Relaxed crystal structures

Cu2Al2TeSe3 (C2), relaxed in HSE06:
{"group": "C2", "cell": {"a": 12.59, "b": 5.739, "c": 5.76, "beta": 116.42}, "sites": [["Cu", "4c", 0.1309, 0, 0.8683], ["Al", "4c", 0.1293, 0.5242, 0.3902], ["Te", "2a", 0, 0.2605, 0], ["Se", "2b", 0, 0.7603, 0.5], ["Se", "4c", 0.2499, 0.2657, 0.7411]]}

Al2Te3 (Cc), relaxed in HSE06:
{"group": "Cc", "cell": {"a": 12.838, "b": 7.352, "c": 8.031, "beta": 120.63}, "sites": [["Al", "4a", 0, 0.0645, 0], ["Al", "4a", 0.1608, 0.4052, 0.4902], ["Te", "4a", 0.0273, 0.4152, 0.1056], ["Te", "4a", 0.206, 0.0882, 0.6374], ["Te", "4a", 0.3631, 0.4023, 0.1152]]}

AlTe (P63/mmc), relaxed in HSE06:
{"group": "P6_3/mmc", "cell": {"a": 4.086, "c": 18.754}, "sites": [["Al", "4f", "1/3", "2/3", 0.1816], ["Te", "4f", "1/3", "2/3", 0.6144]]}

Al2TeSe4 (I4/m), relaxed in HSE06:
{"group": "I4/m", "cell": {"a": 7.695, "c": 6.372}, "sites": [["Al", "4d", 0, 0.5, 0.25], ["Te", "2a", 0, 0, 0], ["Se", "8h", 0.1614, 0.3288, 0]]}

Te3Se (C2/m), relaxed in HSE06:
{"group": "C2/m", "cell": {"a": 7.543, "b": 4.358, "c": 7.432, "beta": 108.04}, "sites": [["Te", "2a", 0, 0, 0], ["Te", "4i", 0.2648, 0, 0.7395], ["Se", "2d", 0, 0.5, 0.5]]}

CuAlTeSe (Cc), relaxed in HSE06:
{"group": "Cc", "cell": {"a": 8.281, "b": 8.283, "c": 7.039, "beta": 125.16}, "sites": [["Cu", "4a", 0, 0.1375, 0], ["Al", "4a", 0.0244, 0.3865, 0.499], ["Te", "4a", 0.1383, 0.1239, 0.7498], ["Se", "4a", 0.1367, 0.3782, 0.249]]}

Cu2AlSe3 (Cc), relaxed in HSE06:
{"group": "Cc", "cell": {"a": 6.866, "b": 11.878, "c": 6.735, "beta": 110}, "sites": [["Cu", "4a", 0, 0.0825, 0], ["Cu", "4a", 0.0121, 0.2496, 0.5009], ["Al", "4a", 0.0163, 0.4155, 0.0086], ["Se", "4a", 0.3825, 0.0816, 0.1264], ["Se", "4a", 0.3851, 0.25, 0.6223], ["Se", "4a", 0.3849, 0.4155, 0.1236]]}
